Relaxed structures from a DFT study of gaseous NbCl4; name: niobium tetrachloride

They can include metastable forms and fragments. An ion may have rearranged or come apart. Learned potentials proposed many of the starting structures.

The cation of NbCl4 (4 Cl and 1 Nb atoms, charge +1, singlet), relaxed in ωB97X-D3(BJ):
5
pbc="F F F"
Nb 0.001 0 0
Cl 0.437 -2.004 -0.761
Cl -2.145 0.186 0.381
Cl 0.607 1.489 -1.482
Cl 1.1 0.329 1.862

The anion of NbCl4 (4 Cl and 1 Nb atoms, charge -1, triplet), relaxed in ωB97X-D3(BJ):
5
pbc="F F F"
Nb -0.002 -0.002 0
Cl 0.521 -2.158 -0.828
Cl -2.328 0.15 0.418
Cl 0.621 1.629 -1.601
Cl 1.188 0.381 2.012
